Relaxed surfaces of CaIrO3 (Cmcm)

Miller indices refer to the conventional cell with roughly a = 3.1 Å, b = 9.9 Å, c = 7.3 Å. A slab's termination, or an adsorbate's site, needn't be the most stable one. Unless it was free, the lattice is the bulk crystal's, which may come from another functional.

A (130) slab (16 Ca, 16 Ir and 48 O atoms), relaxed in RPBE:
80
Lattice="6.9589 0 0 0 14.8173 0 0 0 23.1294" pbc="T T F"
O 4.3 1.852 7.495
O 4.3 9.261 7.495
Ca 1.905 1.852 7.609
Ca 1.905 9.261 7.609
O 6.705 0.311 7.729
O 6.705 3.394 7.729
O 6.705 7.719 7.729
O 6.705 10.802 7.729
Ir 4.846 0.054 8.144
Ir 4.846 3.65 8.144
Ir 4.846 7.463 8.144
Ir 4.846 11.059 8.144
O 2.757 3.991 8.365
Ca 0.83 5.556 8.402
O 2.757 7.122 8.365
O 2.757 11.399 8.365
Ca 0.83 12.965 8.402
O 2.757 14.531 8.365
O 5.371 5.556 8.633
O 5.371 12.965 8.633
O 1.915 1.852 9.875
Ca 6.549 1.852 9.879
O 1.915 9.261 9.875
Ca 6.549 9.261 9.879
O 4.455 0.338 10.108
O 4.455 3.367 10.108
O 4.455 7.746 10.108
O 4.455 10.775 10.108
Ir 2.47 3.717 10.396
Ir 2.47 7.396 10.396
Ir 2.47 11.126 10.396
Ir 2.47 14.804 10.396
O 0.463 4.054 10.698
O 0.463 7.059 10.698
O 0.463 11.462 10.698
O 0.463 14.468 10.698
O 3.049 5.556 10.91
Ca 5.481 5.556 10.909
O 3.049 12.965 10.91
Ca 5.481 12.965 10.909
Ca 4.154 1.852 12.222
O 6.593 1.852 12.22
Ca 4.154 9.261 12.222
O 6.593 9.261 12.22
O 2.223 0.346 12.435
O 2.223 3.359 12.435
O 2.223 7.754 12.435
O 2.223 10.767 12.435
Ir 0.214 0.015 12.734
Ir 0.214 3.689 12.734
Ir 0.214 7.424 12.734
Ir 0.214 11.098 12.734
O 5.186 4.04 13.022
O 5.186 7.073 13.022
O 5.186 11.449 13.022
O 5.186 14.482 13.022
Ca 3.089 5.556 13.249
Ca 3.089 12.965 13.249
O 0.77 5.557 13.268
O 0.77 12.965 13.268
O 4.267 1.852 14.497
O 4.267 9.261 14.497
Ca 1.859 1.852 14.736
Ca 1.859 9.261 14.736
O 6.88 0.291 14.761
O 6.88 3.413 14.761
O 6.88 7.7 14.761
O 6.88 10.822 14.761
Ir 4.796 3.758 14.985
Ir 4.796 7.355 14.985
Ir 4.796 11.167 14.985
Ir 4.796 14.763 14.985
O 2.937 3.995 15.414
O 2.937 7.118 15.414
O 2.937 11.404 15.414
O 2.937 14.527 15.414
Ca 0.763 5.556 15.522
Ca 0.763 12.965 15.522
O 5.318 5.556 15.631
O 5.318 12.965 15.631

A (130) slab with H added as an adsorbate (16 Ca, 1 H, 16 Ir and 48 O atoms, net moment 0.1 μB), relaxed in RPBE with the first 44 atoms held:
81
Lattice="6.9589 0 0 0 14.8173 0 0 0 23.1294" pbc="T T F"
O 4.3 1.852 6.245
O 4.3 9.261 6.245
Ca 1.905 1.852 6.359
Ca 1.905 9.261 6.359
O 6.705 0.311 6.479
O 6.705 3.394 6.479
O 6.705 7.719 6.479
O 6.705 10.802 6.479
Ir 4.846 0.054 6.894
Ir 4.846 3.65 6.894
Ir 4.846 7.463 6.894
Ir 4.846 11.059 6.894
O 2.757 3.991 7.115
O 2.757 7.122 7.115
O 2.757 11.399 7.115
O 2.757 14.531 7.115
Ca 0.83 5.556 7.152
Ca 0.83 12.965 7.152
O 5.371 5.556 7.383
O 5.371 12.965 7.383
O 1.915 1.852 8.625
Ca 6.549 1.852 8.629
O 1.915 9.261 8.625
Ca 6.549 9.261 8.629
O 4.455 0.338 8.858
O 4.455 3.367 8.858
O 4.455 7.746 8.858
O 4.455 10.775 8.858
Ir 2.47 3.717 9.146
Ir 2.47 7.396 9.146
Ir 2.47 11.126 9.146
Ir 2.47 14.804 9.146
O 0.463 4.054 9.448
O 0.463 7.059 9.448
O 0.463 11.462 9.448
O 0.463 14.468 9.448
O 3.049 5.556 9.66
Ca 5.481 5.556 9.659
O 3.049 12.965 9.66
Ca 5.481 12.965 9.659
Ca 4.154 1.852 10.972
O 6.593 1.852 10.97
Ca 4.154 9.261 10.972
O 6.593 9.261 10.97
O 2.22 0.349 11.197
O 2.237 3.369 11.196
O 2.222 7.753 11.193
O 2.222 10.768 11.19
Ir 0.201 0.005 11.483
Ir 0.23 3.694 11.465
Ir 0.208 7.427 11.485
Ir 0.208 11.095 11.485
O 5.181 4.021 11.781
O 5.182 7.057 11.801
O 5.178 11.444 11.778
O 5.16 14.499 11.767
O 0.779 5.562 12.016
Ca 3.106 5.571 11.982
O 0.764 12.958 12.016
Ca 3.087 12.965 11.998
O 4.265 9.238 13.236
O 4.237 1.87 13.323
Ca 1.81 1.709 13.407
O 6.864 0.28 13.517
O 0.006 3.393 13.494
O 6.882 7.725 13.512
Ca 1.858 9.264 13.489
O 6.874 10.816 13.512
Ir 4.963 3.727 13.749
Ir 4.777 11.146 13.739
Ir 4.775 14.761 13.735
Ir 4.8 7.356 13.778
O 2.89 14.493 14.125
O 2.953 4.209 14.236
Ca 0.689 5.65 14.247
O 2.93 11.362 14.205
O 2.947 7.085 14.27
Ca 0.754 12.944 14.267
O 5.296 12.954 14.35
O 5.367 5.544 14.457
H 3.18 5.018 14.746

A (130) slab with OH added as an adsorbate (16 Ca, 1 H, 16 Ir and 49 O atoms, net moment 0.2 μB), relaxed in RPBE with the first 44 atoms held:
82
Lattice="6.9589 0 0 0 14.8173 0 0 0 23.1294" pbc="T T F"
O 4.3 1.852 6.245
O 4.3 9.261 6.245
Ca 1.905 1.852 6.359
Ca 1.905 9.261 6.359
O 6.705 0.311 6.479
O 6.705 3.394 6.479
O 6.705 7.719 6.479
O 6.705 10.802 6.479
Ir 4.846 0.054 6.894
Ir 4.846 3.65 6.894
Ir 4.846 7.463 6.894
Ir 4.846 11.059 6.894
O 2.757 3.991 7.115
O 2.757 7.122 7.115
O 2.757 11.399 7.115
O 2.757 14.531 7.115
Ca 0.83 5.556 7.152
Ca 0.83 12.965 7.152
O 5.371 5.556 7.383
O 5.371 12.965 7.383
O 1.915 1.852 8.625
Ca 6.549 1.852 8.629
O 1.915 9.261 8.625
Ca 6.549 9.261 8.629
O 4.455 0.338 8.858
O 4.455 3.367 8.858
O 4.455 7.746 8.858
O 4.455 10.775 8.858
Ir 2.47 3.717 9.146
Ir 2.47 7.396 9.146
Ir 2.47 11.126 9.146
Ir 2.47 14.804 9.146
O 0.463 4.054 9.448
O 0.463 7.059 9.448
O 0.463 11.462 9.448
O 0.463 14.468 9.448
O 3.049 5.556 9.66
Ca 5.481 5.556 9.659
O 3.049 12.965 9.66
Ca 5.481 12.965 9.659
Ca 4.154 1.852 10.972
O 6.593 1.852 10.97
Ca 4.154 9.261 10.972
O 6.593 9.261 10.97
O 2.205 0.382 11.164
O 2.227 3.355 11.176
O 2.226 7.758 11.183
O 2.236 10.765 11.18
Ir 0.2 0.011 11.48
Ir 0.226 3.688 11.487
Ir 0.223 7.423 11.485
Ir 0.235 11.098 11.481
O 5.197 4.041 11.773
O 5.199 7.071 11.777
O 5.211 11.429 11.767
O 5.135 14.446 11.753
Ca 3.096 5.547 12.008
O 0.776 5.556 12.022
O 0.776 12.968 11.999
Ca 3.141 13.075 12.018
O 4.339 1.842 13.281
O 4.289 9.264 13.261
O 6.918 0.333 13.492
Ca 1.908 1.797 13.523
O 6.904 3.413 13.508
O 6.902 7.697 13.512
Ca 1.874 9.254 13.51
O 6.916 10.811 13.494
Ir 4.838 3.765 13.739
Ir 4.822 7.35 13.739
Ir 4.828 11.169 13.718
Ir 4.89 0.002 13.808
O 2.866 14.459 13.988
O 2.956 4.018 14.102
O 2.954 7.105 14.143
O 3.005 11.368 14.235
Ca 0.81 5.541 14.281
Ca 0.89 13.035 14.275
O 5.394 12.97 14.264
O 5.351 5.562 14.402
O 4.862 0.485 15.724
H 3.992 0.171 16.04
